Relaxed structures: amorphous SiO2/HfO2 with an oxide layer of 75% Ba and 25% Tl

Each slab has the added oxide between SiO2 below and HfO2 above. Learned potentials melted, quenched and relaxed it. DFT then relaxed only its middle, for up to 12 steps.

A slab (Ba6Hf24O103Si24Tl2), relaxed in r2SCAN:
159
Lattice="10.5 0 0 0 10.5 0 0 0 30" pbc="T T F"
O 4.413 2.258 5.478
O 3.94 5.146 5.529
O 2.058 3.404 5.667
O 4.41 7.723 5.783
O 2.868 0.084 5.939
O 1.858 6.798 5.938
O 5.436 10.142 5.87
Si 3.628 3.621 6.012
O 9.622 7.086 5.987
O 7.02 7.79 6.144
Si 4.308 0.776 6.227
O 0.536 1.276 6.176
Si 3.434 6.524 6.264
Si 5.616 8.594 6.434
O 0.703 9.109 6.357
O 10.113 3.799 6.508
Si 0.883 2.815 6.596
O 7.891 5.193 6.617
Si 0.564 7.515 6.614
Si 8.194 6.815 6.738
Si 1.424 10.497 6.676
O 8.135 2.381 7.329
Si 8.693 3.921 7.281
O 3.928 3.719 7.601
O 4.317 1.161 7.819
O 3.536 6.479 7.874
O 1.507 2.741 8.113
O 5.439 8.671 8.05
O 0.491 7.145 8.211
O 1.609 0.13 8.297
O 6.822 0.281 8.347
O 8.406 7.182 8.318
Si 7.302 1.797 8.613
Si 4.563 2.6 8.556
O 6.127 2.892 8.653
O 8.848 4.271 8.842
Si 1.221 1.483 9.1
Si 6.03 9.64 9.201
Si 9.74 7.282 9.257
O 10.167 1.486 9.415
Si 3.197 6.7 9.46
O 6.925 5.66 9.819
O 9.841 8.767 9.84
O 2.648 8.204 9.883
O 3.986 2.446 10.008
O 4.886 10.493 10.113
O 7.87 1.815 10.167
Si 8.37 5.006 10.191
O 4.582 6.492 10.261
O 6.906 8.834 10.288
O 2.171 5.734 10.351
O 9.549 6.177 10.408
O 2.026 1.222 10.504
Si 9.368 1.562 10.796
Si 3.689 0.968 10.859
Si 5.841 5.823 10.981
Si 2.375 8.66 11.425
Si 9.81 9.136 11.396
O 9.28 0.122 11.569
O 8.162 4.337 11.596
O 5.482 4.381 11.677
Si 7.024 8.488 11.876
O 0.814 8.848 11.919
O 3.193 9.986 11.856
O 9.86 2.482 11.97
Si 2.207 5.784 12.003
O 6.387 6.947 12.093
O 8.66 8.263 12.164
O 4.078 1.888 12.27
O 2.847 7.33 12.358
O 3.118 4.496 12.523
Si 4.421 3.507 12.574
O 0.932 5.586 12.915
O 6.447 9.539 12.893
Ba 7.331 2.291 13.017
Ba 8.989 5.92 13.341
Ba 1.272 2.729 13.513
O 5.014 3.338 14.054
Ba 4.381 9.013 14.133
O 8.056 3.862 14.895
Tl 5.508 5.439 15.347
O 2.028 1.399 15.578
O 0.553 3.843 15.904
Ba 1.691 6.295 15.936
O 9.49 6.257 15.876
Tl 7.884 0.475 16.393
Ba 4.334 2.024 16.407
Hf 9.136 4.162 16.443
O 3.499 8.303 16.386
O 3.757 4.481 16.602
O 6.514 8.096 16.607
O 9.365 9.041 16.922
Hf 0.936 2.01 17.067
O 9.401 2.269 17.114
Hf 8.323 7.355 17.113
Hf 4.906 8.273 17.786
O 8.114 5.335 17.857
O 0.903 0.167 18.135
O 2.242 2.856 18.217
O 4.753 6.254 18.348
O 1.737 5.733 18.422
O 4.279 10.462 18.41
Hf 3.403 4.522 18.547
O 8.216 0.342 18.648
Hf 9.721 9.505 18.904
O 8.831 7.571 19.039
O 4.751 2.966 19.145
Hf 2.428 9.844 19.229
O 5.939 8.368 19.537
O 3.294 8.06 19.59
O 0.857 8.54 19.69
O 8.617 3.486 19.792
Hf 8.458 5.465 19.867
Hf 4.821 1.285 20.092
Hf 1.515 6.697 20.15
Hf 8.447 1.583 20.219
Hf 5.047 6.861 20.295
O 9.937 0.307 20.599
O 3.248 5.577 20.609
O 10.3 5.707 20.647
O 3.091 0.44 20.696
O 6.623 0.792 20.668
O 6.632 5.642 20.671
O 1.403 1.659 22.343
O 4.905 1.657 22.34
O 8.405 1.657 22.34
O 4.903 6.908 22.345
O 8.409 6.907 22.348
O 1.404 6.91 22.35
O 1.406 4.384 22.542
O 4.905 4.383 22.541
O 8.408 4.382 22.54
O 1.406 9.632 22.54
O 4.907 9.631 22.537
O 8.41 9.63 22.54
Hf 3.156 0.246 22.825
Hf 6.659 0.245 22.825
Hf 10.157 0.246 22.827
Hf 3.156 5.498 22.833
Hf 6.657 5.495 22.831
Hf 10.156 5.498 22.834
Hf 1.405 2.91 23.928
Hf 4.905 2.908 23.926
Hf 8.406 2.908 23.926
Hf 1.406 8.162 23.933
Hf 4.907 8.161 23.929
Hf 8.408 8.16 23.931
O 3.158 1.615 24.296
O 6.656 1.616 24.294
O 10.153 1.614 24.299
O 3.162 6.867 24.305
O 6.654 6.867 24.3
O 10.154 6.865 24.308
O 3.155 4.056 24.356
O 6.656 4.056 24.354
O 10.156 4.055 24.356
O 3.156 9.309 24.352
O 6.658 9.308 24.352
O 10.159 9.307 24.356

A slab (Ba6Hf24O103Si24Tl2), relaxed in r2SCAN:
159
Lattice="10.5 0 0 0 10.5 0 0 0 30" pbc="T T F"
O 0.461 9.756 5.395
O 0.655 1.933 5.501
O 9.621 7.134 5.59
O 3.019 0.403 5.828
O 9.746 4.379 5.894
Si 1.363 0.512 6.005
Si 9.87 8.713 6.089
O 8.379 9.39 6.079
Si 10.28 2.947 6.486
Si 9.252 5.818 6.538
O 5.738 10.232 6.508
O 7.651 5.815 6.944
O 3.642 8.702 6.946
Si 4.124 10.233 6.886
O 8.962 2.128 7.024
O 4.944 6.432 7.022
Si 7.14 9.61 7.136
O 2.16 6.698 7.485
O 0.056 8.493 7.542
O 1.25 0.537 7.621
Si 6.43 6.566 7.736
Si 3.674 7.267 7.657
O 0.745 3.134 7.801
O 6.796 8.162 7.799
O 10.139 5.967 7.895
Si 0.728 7.141 8.137
O 7.773 0.113 8.249
O 4.055 0.388 8.379
Si 8.644 1.46 8.475
Si 0.999 1.764 8.658
O 10.05 1.4 9.327
O 6.143 5.999 9.258
O 3.961 7.389 9.252
O 7.713 2.477 9.361
O 5.034 2.463 9.517
Si 3.816 1.396 9.607
O 2.3 2.007 9.552
O 0.915 7.258 9.725
Si 4.723 6.201 10.129
O 3.815 4.935 10.303
Si 6.426 2.359 10.357
Ba 9.822 5.065 10.811
O 3.862 0.745 11.087
O 6.441 0.898 11.088
Si 1.217 7.818 11.277
O 0.372 9.227 11.262
O 6.432 3.524 11.474
O 5.102 6.899 11.56
O 2.775 8.184 11.558
Si 5.179 0.387 11.991
Tl 3.038 3.68 12.082
O 0.702 6.588 12.158
O 5.165 9.319 12.249
Si 4.175 8.01 12.357
O 0.434 1.254 12.532
O 8.541 2.684 12.639
O 8.1 5.277 12.566
Si 0.194 10.062 12.661
Si 7.383 3.874 12.776
O 9.056 10.403 12.977
Si 9.455 1.48 13.244
O 5.168 1.231 13.367
O 0.946 9.321 13.813
O 4.082 7.591 13.88
O 6.52 3.951 14.144
Ba 6.556 6.893 14.261
O 3.928 4.31 14.437
Ba 2.062 6.072 14.557
O 9.668 1.792 14.814
Si 5.549 1.044 14.955
O 7.156 0.965 15.125
Si 5.259 3.969 15.255
O 4.717 10.347 15.587
O 5.073 2.403 15.765
Si 8.448 1.614 15.975
Tl 9.585 4.744 16.101
O 7.966 7.779 16.107
Ba 10.384 8.884 16.114
Ba 2.22 2.341 16.234
O 2.157 7.637 16.325
O 5.574 5.021 16.444
O 8.155 3.069 16.507
Hf 3.476 8.944 16.618
O 8.992 0.446 16.915
O 1.818 4.732 16.927
O 2.059 10.38 16.854
O 5.448 7.989 17.003
Si 7.034 8.043 17.365
Ba 5.415 0.508 18.303
O 7.411 9.282 18.361
Hf 5.321 5.584 18.503
O 7.229 6.84 18.523
O 3.16 1.644 18.623
O 10.274 4.221 18.648
O 3.446 9.239 18.599
Hf 1.655 5.497 18.716
O 3.509 6.559 18.712
O 10.483 6.73 18.749
O 0.113 9.429 18.7
O 0.192 1.48 18.793
O 7.485 1.616 18.802
Hf 1.814 0.103 19.001
Hf 8.99 0.26 19.014
O 4.359 4.035 19.054
O 6.962 4.451 19.21
Hf 8.795 5.4 19.333
O 1.856 4.022 20.13
Hf 3.622 7.993 20.249
Hf 3.486 2.74 20.265
Hf 7.245 2.784 20.335
Hf 0.133 2.862 20.266
Hf 0.137 8.113 20.299
Hf 7.043 8.195 20.341
O 5.377 9.205 20.375
O 1.888 9.243 20.537
O 8.806 9.279 20.494
O 5.422 6.645 20.572
O 5.374 1.899 20.686
O 1.814 6.739 20.707
O 1.824 1.48 20.786
O 8.958 1.485 20.779
O 8.934 4.015 20.752
O 8.823 6.756 20.787
O 0.118 2.652 22.418
O 3.615 2.654 22.416
O 7.117 2.655 22.416
O 0.12 7.905 22.412
O 3.618 7.904 22.413
O 7.121 7.905 22.413
O 0.117 0.125 22.612
O 3.617 0.127 22.608
O 7.119 0.129 22.61
O 0.115 5.377 22.612
O 3.618 5.377 22.611
O 7.116 5.377 22.61
Hf 1.867 1.241 22.9
Hf 5.368 1.241 22.898
Hf 8.869 1.242 22.901
Hf 1.867 6.49 22.896
Hf 5.367 6.492 22.897
Hf 8.865 6.491 22.898
Hf 0.116 3.904 24.002
Hf 3.617 3.904 24
Hf 7.115 3.904 24
Hf 0.117 9.152 23.999
Hf 3.617 9.155 23.998
Hf 7.118 9.155 23.998
O 1.867 2.609 24.373
O 5.366 2.608 24.37
O 8.868 2.61 24.373
O 1.867 5.05 24.423
O 5.367 5.051 24.425
O 8.863 5.05 24.426
O 1.867 7.859 24.367
O 5.37 7.86 24.368
O 8.867 7.859 24.369
O 1.868 10.3 24.426
O 5.367 10.301 24.422
O 8.867 10.301 24.427

A slab (Ba6Hf24O103Si24Tl2), relaxed in r2SCAN:
159
Lattice="10.5 0 0 0 10.5 0 0 0 30" pbc="T T F"
O 0.962 0.732 5.542
O 6.463 9.793 5.489
O 8.982 10.395 5.549
O 8.366 7.775 5.726
O 3.79 0.089 5.77
O 9.45 2.54 5.79
O 7.145 3.904 5.869
Si 9.97 1.032 6.15
O 9.337 5.275 6.099
Si 7.912 9.303 6.067
O 4.889 5.607 6.173
O 4.597 8.189 6.217
Si 5.062 9.721 6.327
Si 2.286 0.317 6.406
O 4.737 3.018 6.413
Si 8.681 3.822 6.437
Si 5.747 4.28 6.604
Si 9.066 6.73 6.781
Si 4.341 6.861 7.078
O 0.046 7.358 7.111
O 1.889 9.407 7.118
O 2.49 1.681 7.28
O 2.732 6.909 7.423
Si 3.699 2.698 7.602
Si 1.471 7.931 7.675
O 7.829 9.237 7.701
O 9.979 0.842 7.766
O 5.452 10.163 7.866
O 8.011 6.479 8.041
O 8.748 3.639 8.057
O 3.157 4.156 8.143
O 6.177 4.528 8.155
O 5.326 6.929 8.387
O 4.516 2.015 8.821
O 0.675 4.201 8.781
Si 6.609 5.971 8.762
Si 6.807 9.943 8.756
O 7.666 0.789 9.152
Si 9.293 0.821 9.219
Si 9.734 3.667 9.332
O 1.31 7.94 9.292
Si 2.169 4.324 9.392
O 9.844 2.156 9.95
O 2.515 5.72 10.108
O 6.419 9.236 10.147
O 9.862 10.081 10.094
O 6.853 6.006 10.342
Si 4.071 2.392 10.353
O 2.54 3.065 10.364
O 9.189 4.534 10.55
Si 1.814 7.088 10.57
O 8.845 7.739 10.887
O 5.062 3.457 11.026
O 3.902 1.068 11.238
Si 9.395 9.187 11.363
Si 7.687 6.756 11.505
O 2.585 8.12 11.61
O 0.69 6.723 11.715
Si 6.628 9.298 11.777
Si 8.775 4.201 12.127
O 8.119 9.934 12.059
O 7.406 3.322 12.163
O 6.674 7.754 12.303
O 0.146 9.155 12.416
Si 5.807 3.479 12.5
Ba 1.049 1.493 12.6
O 8.319 5.74 12.585
O 5.485 10.017 12.58
Si 1.297 7.952 12.681
Si 4.425 0.738 12.782
O 9.952 3.588 12.966
O 5.321 2.05 13.21
O 5.453 4.666 13.473
O 3.186 0.384 13.667
O 1.588 7.664 14.186
Ba 4.229 6.739 14.885
O 0.723 1.632 14.984
Tl 9.187 2.477 15.226
Ba 9.484 6.748 15.177
Ba 5.854 3.171 15.867
Tl 5.799 10.185 15.959
Ba 1.883 9.977 16.083
Ba 1.901 3.522 16.287
O 10.002 4.839 16.533
O 4.227 8.557 16.546
O 4.172 1.49 16.626
O 4.17 4.91 16.552
O 10.176 8.419 16.658
O 5.659 6.71 18.299
O 0.319 3.017 18.384
O 8.259 3.114 18.377
O 5.538 3.24 18.378
O 3.039 6.727 18.435
O 8.592 6.703 18.37
O 5.56 10.212 18.365
O 8.29 10.324 18.415
O 0.332 10.428 18.389
O 3.011 3.24 18.515
Hf 9.505 4.773 18.475
Hf 9.547 8.674 18.477
O 3.016 10.188 18.482
Hf 4.385 5.026 18.612
Hf 4.387 8.43 18.59
Hf 4.319 1.453 18.651
Hf 9.6 1.462 18.94
O 0.618 5.161 19.642
O 0.613 8.292 19.711
Hf 7.046 6.723 19.874
Hf 1.688 3.216 19.983
Hf 6.891 3.237 19.956
Hf 1.862 6.726 20.024
Hf 1.699 10.214 19.964
Hf 6.906 10.196 19.953
O 5.807 1.466 20.148
O 5.843 5.012 20.138
O 5.839 8.43 20.116
O 8.365 4.912 20.34
O 0.523 1.471 20.378
O 3.03 1.465 20.376
O 3.078 4.958 20.425
O 3.086 8.48 20.42
O 8.351 8.498 20.353
O 8.309 1.482 20.465
O 1.932 3.208 22.089
O 7.184 3.22 22.068
O 1.934 6.706 22.081
O 7.186 6.718 22.065
O 1.931 10.218 22.082
O 7.184 10.224 22.068
O 4.457 3.218 22.271
O 9.71 3.218 22.28
O 4.458 6.716 22.262
O 9.712 6.721 22.272
O 4.455 10.22 22.265
O 9.709 10.22 22.277
Hf 3.337 1.468 22.567
Hf 8.593 1.47 22.56
Hf 3.339 4.966 22.567
Hf 8.595 4.97 22.556
Hf 3.341 8.466 22.559
Hf 8.596 8.47 22.557
Hf 5.928 6.72 23.648
Hf 0.675 3.215 23.673
Hf 5.928 3.221 23.653
Hf 0.676 6.715 23.666
Hf 0.677 10.216 23.668
Hf 5.925 10.221 23.65
O 1.968 1.46 24.046
O 7.215 1.474 24.025
O 1.967 4.965 24.041
O 7.216 4.974 24.02
O 1.968 8.461 24.029
O 7.215 8.471 24.018
O 4.776 1.47 24.087
O 10.025 1.467 24.097
O 4.777 4.973 24.087
O 10.024 4.97 24.093
O 4.777 8.47 24.08
O 10.025 8.468 24.094

A slab (Ba6Hf24O103Si24Tl2), relaxed in r2SCAN:
159
Lattice="10.5 0 0 0 10.5 0 0 0 30" pbc="T T F"
O 3.967 4.629 5.378
O 3.258 1.998 5.614
O 1.226 3.705 5.67
O 4.621 7.228 5.711
Si 2.859 3.557 5.973
O 6.643 5.344 6.041
Si 5.016 5.669 6.125
O 9.648 1.973 6.442
O 9.304 4.615 6.421
O 6.356 9.007 6.376
O 3.869 9.921 6.43
O 8.404 7.239 6.479
Si 4.815 8.59 6.645
O 8.76 9.915 6.603
Si 10.417 3.417 6.652
Si 8.084 5.656 6.806
Si 3.644 0.997 6.86
Si 7.81 8.662 7.008
Si 8.967 0.831 7.391
O 5.014 1.647 7.449
O 2.965 3.715 7.585
O 4.716 5.544 7.703
O 7.546 1.38 7.949
O 2.458 1.23 8.003
O 0.539 3.223 8.171
O 4.599 8.04 8.175
O 8.011 5.58 8.435
O 2.336 6.853 8.359
Si 2.073 2.758 8.537
Si 6.07 1.26 8.596
Si 3.93 6.607 8.601
O 7.625 8.585 8.641
O 9.85 0.458 8.685
O 5.637 10.237 8.964
O 10.43 6.488 9.159
O 0.984 8.976 9.25
Si 1.233 7.393 9.41
Si 8.986 5.96 9.723
Si 6.517 9.121 9.72
O 5.899 2.142 9.896
Si 0.153 10.213 9.879
O 2.487 3.127 10.005
O 4.05 6.098 10.118
O 9.148 4.649 10.647
O 5.592 8.133 10.626
O 0.906 0.819 10.78
O 8.422 7.137 10.752
O 1.789 7.18 10.942
O 7.483 9.689 10.902
O 9.964 9.328 11.087
Si 5.756 2.631 11.42
Si 3.098 6.288 11.412
Si 8.579 8.62 11.458
Si 2.789 3.321 11.592
O 4.509 3.613 11.592
O 9.355 2.168 11.746
O 7.108 3.435 11.722
Si 8.728 3.666 11.89
O 4.021 9.824 11.899
Si 0.4 1.702 12.108
O 2.618 4.944 12.075
Si 4.925 8.489 12.07
O 3.083 1.759 12.187
O 1.196 3.104 12.218
O 3.876 7.29 12.445
O 5.622 1.385 12.496
Si 4.138 0.717 12.779
Tl 6.641 5.765 12.883
O 8.568 8.47 13.054
O 5.974 8.641 13.261
O 8.863 4.244 13.368
Ba 1.505 9 13.355
O 0.386 0.875 13.487
Si 7.363 8.668 14.211
O 3.691 0.367 14.258
Ba 8.659 1.882 14.867
O 7.449 10.097 14.911
Ba 2.557 2.965 15.012
O 7.378 7.352 15.101
O 3.638 5.2 15.188
O 1.367 7.428 15.368
Tl 9.612 5.73 15.642
Ba 5.215 0.166 16.281
Ba 5.967 5.461 16.287
Hf 2.589 6.278 16.367
O 4.479 2.726 16.586
O 7.788 3.47 16.699
O 4.212 7.535 16.703
O 1.393 4.408 16.95
Ba 0.713 8.934 17.555
O 3.09 9.745 18.191
O 9.043 10.102 18.207
O 2.479 1.771 18.338
O 2.468 6.959 18.399
O 9.337 7.251 18.353
O 6.029 9.489 18.433
O 6.138 1.643 18.466
O 9.693 2.313 18.475
Hf 4.345 2.83 18.517
O 6.281 7.018 18.468
Hf 7.695 3.066 18.61
Hf 1.068 3.215 18.648
Hf 4.311 8.201 18.631
Hf 7.829 8.599 18.837
O 5.789 4.253 18.854
O 3.002 4.186 19.249
O 8.116 4.775 19.657
O 0.569 4.8 19.75
Hf 2.603 0.378 19.933
Hf 9.595 0.689 19.926
O 0.785 10.045 19.87
Hf 6.293 5.822 20.007
Hf 9.623 6.16 19.995
Hf 6.011 0.365 20.085
Hf 2.367 5.893 20.054
O 4.34 6.799 20.316
O 4.337 1.795 20.39
O 7.838 1.932 20.438
O 4.326 9.678 20.351
O 7.825 9.862 20.386
O 0.881 2.014 20.463
O 0.818 7.191 20.543
O 7.826 7.212 20.515
O 2.586 0.746 22.131
O 6.083 0.748 22.129
O 9.581 0.746 22.126
O 2.585 5.996 22.129
O 6.079 5.997 22.131
O 9.584 5.995 22.127
O 2.587 3.273 22.322
O 6.08 3.274 22.323
O 9.585 3.271 22.322
O 2.586 8.523 22.322
O 6.082 8.525 22.321
O 9.583 8.523 22.321
Hf 0.836 2.157 22.609
Hf 4.333 2.156 22.613
Hf 7.832 2.158 22.611
Hf 0.834 7.409 22.608
Hf 4.334 7.406 22.612
Hf 7.833 7.408 22.61
Hf 2.585 4.743 23.713
Hf 6.083 4.742 23.715
Hf 9.585 4.743 23.71
Hf 2.586 9.992 23.713
Hf 6.084 9.994 23.713
Hf 9.585 9.996 23.711
O 0.83 0.789 24.083
O 4.338 0.787 24.089
O 7.836 0.787 24.086
O 0.837 3.595 24.136
O 4.332 3.593 24.144
O 7.833 3.593 24.137
O 0.831 6.037 24.08
O 4.334 6.036 24.087
O 7.835 6.034 24.081
O 0.836 8.847 24.134
O 4.335 8.844 24.14
O 7.833 8.845 24.137

A slab (Ba6Hf24O103Si24Tl2), relaxed in r2SCAN:
159
Lattice="10.5 0 0 0 10.5 0 0 0 30" pbc="T T F"
O 2.502 4.258 5.33
O 5.231 5.897 5.552
O 10.445 3.09 5.748
Si 3.899 4.96 5.979
O 7.493 2.953 6.173
O 7.966 6.501 6.208
Si 1.437 3.488 6.343
O 4.702 3.563 6.307
Si 9.06 3.06 6.688
Si 6.396 6.218 6.696
O 0.376 6.528 6.721
O 2.119 2.193 7.007
O 3.147 6.063 6.952
Si 6.14 3.351 7.056
Si 9.309 6.097 7.091
O 9.16 4.525 7.333
O 6.425 4.864 7.633
Si 1.668 5.991 7.642
O 5.918 7.503 7.551
O 9.197 1.808 7.722
O 1.319 4.409 7.702
O 5.834 2.175 8.125
O 5.696 10.062 8.29
O 3.481 0.656 8.371
O 9.209 6.753 8.54
Si 2.323 1.757 8.559
Si 6.169 8.598 8.711
Si 5.029 0.92 8.79
O 7.749 8.847 8.902
O 0.892 1.212 9.081
O 1.892 6.64 9.122
Si 9.854 1.72 9.204
O 3.028 3.044 9.368
Si 8.733 7.79 9.641
O 9.02 0.638 10.019
O 9.781 3.102 10.031
O 5.498 7.896 10.02
O 4.549 5.347 10.058
O 9.925 8.666 10.249
O 5.174 1.09 10.403
Si 3.56 4.111 10.48
Si 1.405 6.151 10.613
O 10.445 5.496 10.72
O 8.008 6.97 10.797
Si 5.064 6.647 10.948
O 2.335 4.925 11.147
Si 9.49 9.999 11.094
Si 9.835 4.101 11.287
O 2.779 1.009 11.375
Si 4.273 1.571 11.664
O 4.242 3.22 11.665
O 1.421 7.328 11.714
O 0.404 10.495 11.687
O 8.35 4.54 11.783
O 3.962 7.31 11.932
O 6.097 5.982 12.03
Si 7.748 6.067 12.11
O 8.356 9.855 12.168
Si 1.776 0.272 12.408
Tl 7.475 1.852 12.392
O 0.218 3.509 12.539
Si 2.63 7.793 12.715
O 2.465 9.4 12.946
O 4.797 1.059 13.071
O 8.301 6.556 13.496
O 1.456 1.263 13.643
Si 0.333 2.457 13.881
O 9.364 1.919 14.11
O 2.518 7.072 14.126
Ba 0.142 5.882 14.349
Ba 4.324 5.031 14.418
Ba 8.282 9.866 14.693
Si 4.883 1.182 14.757
O 6.439 1.494 15.066
O 0.979 3.314 15.108
O 3.953 2.48 15.191
O 4.387 10.322 15.431
O 9.832 8.041 15.749
Ba 2.138 9.132 16.036
Tl 6.85 7.28 16.236
Ba 8.168 2.925 16.379
O 5.773 5.23 16.397
Hf 2.49 2.937 16.618
O 9.069 0.569 16.699
O 2.917 4.923 16.678
O 8.942 5.707 16.826
Si 9.889 7.059 17.016
O 0.969 6.675 17.099
O 2.279 1.027 17.307
Ba 5.243 0.326 17.986
O 1.432 3.427 18.239
O 4.175 3.268 18.252
Hf 5.25 5.076 18.267
O 7.248 9.33 18.427
Hf 8.874 0.086 18.526
Hf 1.887 5.47 18.463
O 9.303 7.47 18.469
O 7.066 4.099 18.588
O 3.148 9.333 18.558
O 0.195 9.457 18.583
O 7.548 1.552 18.878
O 3.798 6.374 18.949
O 6.624 6.609 18.928
Hf 1.601 0.296 19.063
O 10.421 5.017 19.101
Hf 8.505 5.537 19.128
O 10.287 1.452 19.277
O 1.556 7.014 19.873
Hf 0.315 3.213 20.065
Hf 3.353 8.101 20.076
Hf 7.128 8.221 20.084
Hf 6.867 2.83 20.199
Hf 3.671 2.903 20.219
Hf 10.412 8.105 20.181
O 5.205 1.644 20.322
O 2.061 1.735 20.352
O 5.259 8.904 20.487
O 8.753 3.902 20.581
O 2.028 4.335 20.588
O 5.297 4.277 20.557
O 8.805 9.502 20.588
O 8.721 6.831 20.673
O 1.75 9.425 20.691
O 0.062 3.032 22.278
O 3.56 3.032 22.279
O 7.062 3.034 22.278
O 0.063 8.282 22.28
O 3.561 8.282 22.282
O 7.065 8.283 22.281
O 0.066 0.308 22.474
O 3.566 0.308 22.475
O 7.066 0.309 22.472
O 0.068 5.559 22.475
O 3.567 5.558 22.475
O 7.067 5.561 22.472
Hf 1.816 4.444 22.765
Hf 5.317 4.445 22.762
Hf 8.817 4.446 22.762
Hf 1.815 9.694 22.766
Hf 5.316 9.696 22.764
Hf 8.816 9.695 22.765
Hf 0.066 1.781 23.863
Hf 3.567 1.781 23.863
Hf 7.067 1.781 23.861
Hf 0.068 7.03 23.865
Hf 3.568 7.029 23.865
Hf 7.068 7.03 23.864
O 1.813 3.074 24.238
O 5.314 3.075 24.234
O 8.813 3.075 24.234
O 1.813 8.323 24.24
O 5.314 8.324 24.236
O 8.816 8.325 24.238
O 1.817 0.632 24.289
O 5.318 0.633 24.288
O 8.816 0.633 24.288
O 1.819 5.882 24.29
O 5.319 5.883 24.288
O 8.818 5.883 24.288

A slab (Ba6Hf24O103Si24Tl2), relaxed in r2SCAN:
159
Lattice="10.5 0 0 0 10.5 0 0 0 29" pbc="T T F"
O 4.016 4.548 5.019
O 1.372 5.433 5.139
O 9.2 5.596 5.091
O 5.059 8.904 5.1
O 6.581 5.103 5.225
O 3.246 7.139 5.199
O 7.426 7.683 5.265
O 7.062 10.428 5.337
O 5.934 2.507 5.383
O 8.515 2.015 5.486
O 2.529 9.743 5.478
Si 2.9 5.617 5.607
O 0.161 3.307 5.659
Si 5.436 4.038 5.691
Si 7.759 6.128 5.674
O 0.315 0.647 5.789
Si 0.003 4.905 5.812
Si 3.629 8.592 5.771
Si 6.535 8.962 5.766
Si 7.073 1.446 5.917
Si 9.963 1.967 6.189
Si 1.467 10.311 6.562
O 2.956 5.472 7.232
O 5.168 4.098 7.306
O 7.894 6.068 7.285
O 0.84 8.974 7.281
O 10.377 5.223 7.411
O 3.792 8.636 7.407
O 6.391 8.9 7.405
O 7.075 1.338 7.535
O 2.117 0.875 7.636
O 9.82 1.981 7.809
O 5.305 6.587 7.766
Si 4.356 5.309 8.03
O 4.625 1.343 8.115
Si 5.158 8.145 8.148
Si 9.157 5.873 8.264
O 9.571 7.441 8.692
Si 0.066 8.758 8.717
Si 6.07 1.318 8.774
Si 3.055 0.996 9.023
Si 10.339 1.362 9.224
O 9.968 10.234 9.183
O 8.807 4.96 9.528
O 3.164 9.951 9.623
O 6.383 0.036 9.732
O 1.386 1.587 9.683
O 6.318 2.646 9.707
O 4.132 5.507 9.662
O 5.214 8.021 9.758
Tl 1.714 4.19 9.852
O 1.112 8.307 9.87
O 9.444 2.35 10.215
O 3.649 1.82 10.414
Si 2.397 8.946 10.607
Si 9.142 3.869 10.714
Si 4.594 6.807 10.705
O 3.191 7.62 11.183
Si 6.595 2.681 11.281
Si 6.542 10.333 11.345
O 7.708 3.815 11.572
O 10.219 4.527 11.669
O 7.275 1.276 11.788
Si 4.191 1.499 11.893
O 5.456 6.332 11.924
O 1.911 9.762 11.926
O 5.035 0.104 12.009
O 7.236 9.107 11.998
O 5.234 2.763 12.204
Ba 8.333 6.879 12.239
O 0.63 1.753 12.508
Si 1.614 0.576 12.866
O 3.088 1.328 13.07
Tl 1.583 3.918 13.239
Ba 8.925 2.254 13.678
O 10.201 8.135 13.717
Ba 2.235 7.57 13.999
O 1.134 10.341 14.243
O 8.383 5.042 14.267
Si 10.229 9.391 14.719
O 8.972 10.364 14.824
O 0.159 3.535 15.14
Ba 6.008 5.086 15.157
Ba 6.169 10.449 15.223
O 7.276 2.179 15.727
O 4.296 7.215 15.688
Hf 9.598 5.099 15.779
O 0.658 6.356 15.985
O 0.406 9.004 16.156
O 4.069 1.31 16.286
Ba 1.098 1.49 16.483
O 7.986 6.379 16.568
O 9.085 3.898 17.447
Hf 7.698 2.337 17.586
O 5.904 3.677 17.613
Hf 0.835 7.56 17.552
Hf 4.18 7.599 17.56
O 2.545 8.871 17.623
O 5.963 8.885 17.607
O 2.592 3.308 17.761
Hf 4.352 2.246 17.892
O 8.858 0.806 18.076
Hf 7.531 7.446 18.102
O 9.412 8.262 18.102
O 2.759 6.32 18.203
O 6.194 1.177 18.338
O 5.627 6.387 18.33
O 0.36 5.846 18.713
O 0.831 0.516 18.922
O 3.917 0.751 19.241
Hf 2.249 4.62 19.158
Hf 9.614 9.918 19.249
Hf 9.46 4.63 19.319
Hf 6.083 4.736 19.325
Hf 5.758 10.02 19.318
O 7.871 5.976 19.439
Hf 2.393 9.923 19.351
O 7.669 3.387 19.715
O 4.22 3.831 19.748
O 0.624 3.521 19.822
O 0.79 8.613 19.797
O 4.223 8.691 19.754
O 7.589 9.041 19.752
O 2.434 4.687 21.424
O 5.936 4.688 21.423
O 9.434 4.687 21.422
O 2.433 9.939 21.435
O 5.935 9.938 21.433
O 9.432 9.939 21.438
O 2.434 2.158 21.622
O 5.931 2.159 21.623
O 9.432 2.16 21.624
O 2.434 7.413 21.628
O 5.932 7.412 21.627
O 9.434 7.412 21.628
Hf 0.683 3.273 21.905
Hf 4.183 3.272 21.907
Hf 7.682 3.274 21.905
Hf 0.683 8.527 21.92
Hf 4.184 8.525 21.918
Hf 7.683 8.526 21.919
Hf 2.433 0.69 23.017
Hf 5.932 0.687 23.017
Hf 9.431 0.691 23.019
Hf 2.433 5.934 23.01
Hf 5.932 5.935 23.01
Hf 9.432 5.933 23.01
O 0.683 1.835 23.434
O 4.181 1.833 23.438
O 7.681 1.835 23.436
O 0.683 4.639 23.38
O 4.184 4.638 23.38
O 7.685 4.64 23.38
O 0.683 7.079 23.439
O 4.181 7.079 23.44
O 7.681 7.079 23.438
O 0.684 9.893 23.395
O 4.187 9.891 23.392
O 7.681 9.892 23.394
